Relaxed point defects in PbScAlS4 (P21)

Each is one defect in a periodic cell, named by the atoms that it adds and removes. Nearby atoms may have rearranged, and its site needn't be the most stable one. Unless it was free, the lattice is the bulk crystal's, which may come from another functional.

Hf in place of one Al atom (Al7HfPb8S32Sc8, charge +1), relaxed in r2SCAN:
56
Lattice="-3.7942 6.7069 -7.646 -3.7942 -6.7069 -7.646 -12.7142 0 -0.2211" pbc="T T T"
Pb -18.735 -0.221 -15.052
Pb -12.438 -0.234 -14.821
S -14.647 -1.37 -13.261
S -8.317 -1.192 -13.173
S -14.725 1.996 -13.149
S -18.158 0.912 -12.487
S -11.687 0.883 -12.325
Sc -10.028 -2.911 -11.895
Sc -13.965 0.253 -11.295
Sc -7.85 0.524 -11.236
S -12.354 -2.45 -10.878
S -5.895 -2.324 -10.738
Hf -17.384 0.018 -10.438
Al -10.867 0.404 -10.316
S -15.517 -1.498 -10.063
S -15.774 -4.762 -9.97
S -9.359 -1.217 -10.015
S -15.849 1.877 -10.024
S -9.413 -4.576 -9.914
S -9.465 2.155 -9.943
S -12.634 0.658 -8.977
S -6.478 0.677 -8.806
Pb -11.661 -3.52 -8.359
Pb -11.68 3.217 -8.367
Pb -5.318 -3.625 -8.178
Pb -5.31 3.156 -8.236
Pb -14.882 -0.17 -7.231
Pb -8.764 -0.208 -7.132
S -14.021 -2.744 -6.632
S -13.978 3.976 -6.631
S -7.624 3.968 -6.551
S -7.697 -2.713 -6.54
S -10.933 -1.362 -5.577
S -4.623 -4.525 -5.46
S -4.518 -1.18 -5.529
S -10.865 1.983 -5.532
S -4.488 2.181 -5.375
Al -9.465 -3.062 -5.194
Al -9.392 3.634 -5.207
Al -3.124 -2.901 -5.113
Al -3.054 3.866 -5.091
S -14.226 0.934 -4.724
S -7.907 0.874 -4.663
Sc -12.657 -3.085 -4.349
Sc -6.304 -2.876 -4.256
Sc -12.531 3.558 -4.344
Sc -10.214 0.272 -3.613
Sc -3.886 0.437 -3.527
S -8.642 -2.431 -3.212
S -2.26 -2.492 -3.105
Al -13.429 0.254 -2.755
Al -7.036 0.411 -2.672
S -11.962 -1.402 -2.426
S -5.574 -1.239 -2.361
S -8.814 0.637 -1.319
S -2.51 0.602 -1.217

Hf in place of one Al atom (Al7HfPb8S32Sc8, charge -1, atomic moments summing to 1.3 μB), loosely relaxed in r2SCAN:
56
Lattice="-3.7942 6.7069 -7.646 -3.7942 -6.7069 -7.646 -12.7142 0 -0.2211" pbc="T T T"
Pb -18.814 -0.183 -15.005
Pb -12.44 -0.21 -14.788
S -14.629 -1.321 -13.277
S -8.309 -1.228 -13.141
S -18.058 1.028 -12.585
S -11.702 0.895 -12.303
Sc -16.373 -3.042 -11.95
Sc -10.02 -2.908 -11.878
Sc -14.009 0.267 -11.269
Sc -7.695 0.472 -11.175
S -12.357 -2.461 -10.889
S -5.984 -2.398 -10.665
Hf -17.455 -0.089 -10.564
Al -10.833 0.419 -10.317
S -15.871 1.831 -10.082
S -15.754 -4.772 -9.986
S -15.492 -1.473 -9.983
S -9.374 -1.231 -9.97
S -9.419 -4.587 -9.893
S -9.478 2.177 -9.909
S -12.625 0.665 -8.978
S -6.417 0.712 -8.782
Pb -11.692 -3.512 -8.355
Pb -11.648 3.218 -8.347
Pb -5.246 3.128 -8.243
Pb -5.241 -3.647 -8.144
Pb -14.958 -0.156 -7.328
Pb -8.703 -0.18 -7.188
S -14.044 -2.7 -6.656
S -7.676 -2.712 -6.558
S -14.016 4.028 -6.634
S -7.608 3.986 -6.541
S -10.934 -1.35 -5.608
S -10.897 -4.695 -5.542
S -4.526 -1.201 -5.509
S -10.879 2.024 -5.538
S -4.64 -4.543 -5.433
S -4.503 2.153 -5.347
Al -9.46 -3.027 -5.218
Al -9.411 3.667 -5.221
Al -3.125 -2.935 -5.115
Al -3.053 3.828 -5.064
S -14.254 0.898 -4.735
S -7.901 0.858 -4.658
Sc -12.692 -3.151 -4.368
Sc -6.302 -2.891 -4.245
Sc -10.224 0.272 -3.641
Sc -3.872 0.411 -3.515
S -8.648 -2.442 -3.223
S -2.293 -2.508 -3.099
Al -13.416 0.259 -2.775
Al -7.048 0.41 -2.663
S -11.971 -1.418 -2.48
S -5.585 -1.239 -2.345
S -8.834 0.633 -1.327
S -2.481 0.585 -1.202

Hf in place of one Al atom (Al7HfPb8S32Sc8, atomic moments summing to 0.7 μB), relaxed in r2SCAN:
56
Lattice="-3.7942 6.7069 -7.646 -3.7942 -6.7069 -7.646 -12.7142 0 -0.2211" pbc="T T T"
Pb -18.77 -0.201 -15.019
Pb -12.438 -0.226 -14.801
S -14.633 -1.354 -13.262
S -8.32 -1.206 -13.158
S -18.088 0.97 -12.558
S -11.699 0.892 -12.314
Sc -10.024 -2.894 -11.887
Sc -13.992 0.266 -11.282
Sc -7.728 0.485 -11.178
S -12.357 -2.455 -10.88
S -5.925 -2.357 -10.73
Hf -17.456 -0.037 -10.487
Al -10.836 0.428 -10.321
S -15.875 1.85 -10.061
S -15.778 -4.781 -9.974
S -15.528 -1.492 -10.049
S -9.373 -1.225 -9.986
S -9.412 -4.573 -9.913
S -9.473 2.183 -9.919
S -12.623 0.656 -8.98
S -6.458 0.738 -8.762
Pb -11.666 -3.509 -8.359
Pb -11.668 3.208 -8.37
Pb -5.269 -3.655 -8.15
Pb -5.28 3.152 -8.212
Pb -14.908 -0.172 -7.273
Pb -8.742 -0.201 -7.166
S -14.034 -2.726 -6.652
S -13.986 3.996 -6.624
S -7.685 -2.707 -6.546
S -7.62 3.976 -6.543
S -10.931 -1.36 -5.598
S -10.908 -4.703 -5.527
S -4.52 -1.183 -5.522
S -10.878 1.996 -5.525
S -4.633 -4.531 -5.434
S -4.5 2.17 -5.37
Al -9.458 -3.046 -5.206
Al -9.399 3.634 -5.207
Al -3.128 -2.917 -5.119
Al -3.06 3.853 -5.093
S -14.245 0.912 -4.734
S -7.911 0.868 -4.666
Sc -12.669 -3.125 -4.357
Sc -12.549 3.603 -4.313
Sc -6.3 -2.875 -4.248
Sc -10.219 0.262 -3.626
Sc -3.884 0.428 -3.527
S -8.647 -2.428 -3.217
S -2.266 -2.514 -3.109
Al -13.43 0.237 -2.772
Al -7.044 0.424 -2.671
S -11.961 -1.417 -2.459
S -5.584 -1.227 -2.354
S -8.825 0.645 -1.324
S -2.498 0.587 -1.214

Hf in place of one Al atom (Al7HfPb8S32Sc8, charge +1), loosely relaxed in HSE06:
56
Lattice="-3.7942 6.7069 -7.646 -3.7942 -6.7069 -7.646 -12.7142 0 -0.2211" pbc="T T T"
Pb -18.73 -0.252 -15.038
Pb -12.435 -0.265 -14.798
S -14.634 -1.379 -13.249
S -8.301 -1.187 -13.169
S -14.725 2.006 -13.129
S -18.177 0.932 -12.495
S -11.712 0.906 -12.332
Sc -10.021 -2.897 -11.892
Sc -13.976 0.255 -11.298
Sc -7.852 0.527 -11.242
S -12.337 -2.434 -10.868
S -5.893 -2.333 -10.728
Hf -17.396 0.023 -10.471
Al -10.887 0.395 -10.332
S -15.52 -1.484 -10.075
S -15.79 -4.767 -9.978
S -9.358 -1.204 -10.023
S -15.855 1.877 -10.032
S -9.48 2.151 -9.962
S -9.433 -4.577 -9.929
S -12.657 0.663 -8.996
S -6.486 0.674 -8.837
Pb -11.666 -3.551 -8.377
Pb -11.688 3.188 -8.391
Pb -5.303 3.124 -8.264
Pb -5.308 -3.659 -8.19
Pb -14.882 -0.195 -7.216
Pb -8.755 -0.241 -7.106
S -14.002 -2.739 -6.607
S -13.959 3.988 -6.604
S -7.674 -2.717 -6.524
S -7.602 3.97 -6.531
S -10.918 -1.365 -5.566
S -4.505 -1.177 -5.516
S -10.868 1.994 -5.514
S -4.623 -4.509 -5.45
S -4.494 2.191 -5.364
Al -9.447 -3.067 -5.179
Al -9.373 3.626 -5.191
Al -3.106 -2.901 -5.094
Al -3.047 3.859 -5.086
S -7.931 0.894 -4.667
S -14.241 0.951 -4.731
Sc -12.651 -3.079 -4.339
Sc -6.299 -2.861 -4.253
Sc -12.527 3.566 -4.332
Sc -10.222 0.273 -3.62
Sc -3.89 0.45 -3.53
S -8.623 -2.412 -3.205
S -2.241 -2.465 -3.091
Al -13.445 0.244 -2.769
Al -7.053 0.401 -2.688
S -11.959 -1.392 -2.439
S -5.569 -1.229 -2.374
S -8.837 0.639 -1.343
S -2.528 0.6 -1.23

Hf in place of one Al atom (Al7HfPb8S32Sc8, atomic moments summing to 0.7 μB), relaxed in HSE06:
56
Lattice="-3.7942 6.7069 -7.646 -3.7942 -6.7069 -7.646 -12.7142 0 -0.2211" pbc="T T T"
Pb -18.756 -0.233 -14.999
Pb -12.437 -0.259 -14.781
S -14.624 -1.375 -13.252
S -8.29 -1.206 -13.158
S -18.094 1.026 -12.567
S -11.728 0.905 -12.328
Sc -10.016 -2.886 -11.883
Sc -14.009 0.268 -11.289
Sc -7.717 0.493 -11.183
S -12.343 -2.447 -10.871
S -5.905 -2.379 -10.72
Hf -17.49 -0.019 -10.508
Al -10.849 0.419 -10.347
S -15.549 -1.48 -10.079
S -15.888 1.845 -10.062
S -15.788 -4.793 -9.985
S -9.371 -1.216 -9.998
S -9.432 -4.573 -9.924
S -9.5 2.188 -9.938
S -12.643 0.659 -9.012
S -6.482 0.763 -8.784
Pb -11.673 -3.539 -8.378
Pb -11.67 3.182 -8.403
Pb -5.254 -3.684 -8.162
Pb -5.259 3.144 -8.244
Pb -14.908 -0.187 -7.258
Pb -8.741 -0.235 -7.15
S -14.023 -2.71 -6.639
S -13.968 4.003 -6.591
S -7.665 -2.709 -6.533
S -7.603 3.977 -6.517
S -10.918 -1.371 -5.595
S -10.911 -4.702 -5.514
S -4.5 -1.179 -5.512
S -10.882 1.994 -5.508
S -4.636 -4.517 -5.429
S -4.506 2.175 -5.36
Al -9.445 -3.058 -5.198
Al -9.382 3.616 -5.191
Al -3.112 -2.924 -5.105
Al -3.052 3.838 -5.08
S -14.255 0.928 -4.742
S -7.934 0.882 -4.673
Sc -12.671 -3.137 -4.354
Sc -6.291 -2.856 -4.253
Sc -12.54 3.587 -4.306
Sc -10.222 0.248 -3.632
Sc -3.887 0.44 -3.526
S -8.632 -2.405 -3.218
S -2.248 -2.475 -3.1
Al -13.444 0.22 -2.787
Al -7.057 0.415 -2.689
S -11.959 -1.417 -2.47
S -5.579 -1.219 -2.369
S -8.841 0.644 -1.349
S -2.51 0.587 -1.225

Hf in place of one Al atom (Al7HfPb8S32Sc8, charge -1, atomic moments summing to 1.3 μB), relaxed in HSE06:
56
Lattice="-3.7942 6.7069 -7.646 -3.7942 -6.7069 -7.646 -12.7142 0 -0.2211" pbc="T T T"
Pb -18.815 -0.212 -14.997
Pb -12.423 -0.244 -14.757
S -14.623 -1.301 -13.254
S -8.292 -1.229 -13.132
S -18.08 1.068 -12.614
S -11.707 0.922 -12.307
Sc -16.394 -3.029 -11.936
Sc -10.014 -2.9 -11.874
Sc -13.996 0.296 -11.267
Sc -7.683 0.477 -11.185
S -12.334 -2.439 -10.876
S -5.988 -2.419 -10.638
Hf -17.429 -0.122 -10.628
Al -10.833 0.424 -10.326
S -15.896 1.827 -10.103
S -15.781 -4.783 -9.978
S -15.462 -1.474 -9.994
S -9.38 -1.226 -9.98
S -9.439 -4.586 -9.907
S -9.491 2.189 -9.898
S -12.63 0.676 -8.986
S -6.408 0.654 -8.815
Pb -11.685 -3.542 -8.378
Pb -11.652 3.194 -8.368
Pb -5.271 3.059 -8.28
Pb -5.254 -3.665 -8.178
Pb -14.962 -0.19 -7.323
Pb -8.687 -0.2 -7.178
S -14.038 -2.692 -6.644
S -14.004 4.034 -6.607
S -7.657 -2.693 -6.528
S -7.604 3.98 -6.509
S -10.919 -1.339 -5.612
S -10.888 -4.675 -5.526
S -4.509 -1.201 -5.49
S -10.885 2.042 -5.518
S -4.653 -4.532 -5.413
S -4.509 2.159 -5.342
Al -9.447 -3.012 -5.205
Al -9.413 3.67 -5.192
Al -3.116 -2.95 -5.102
Al -3.042 3.816 -5.048
S -14.275 0.905 -4.739
S -7.931 0.88 -4.665
Sc -12.682 -3.142 -4.375
Sc -6.293 -2.874 -4.236
Sc -10.242 0.283 -3.647
Sc -3.876 0.419 -3.516
S -8.629 -2.409 -3.215
S -2.265 -2.503 -3.091
Al -13.436 0.244 -2.787
Al -7.063 0.404 -2.681
S -11.968 -1.417 -2.494
S -5.586 -1.228 -2.349
S -8.853 0.641 -1.351
S -2.5 0.578 -1.216
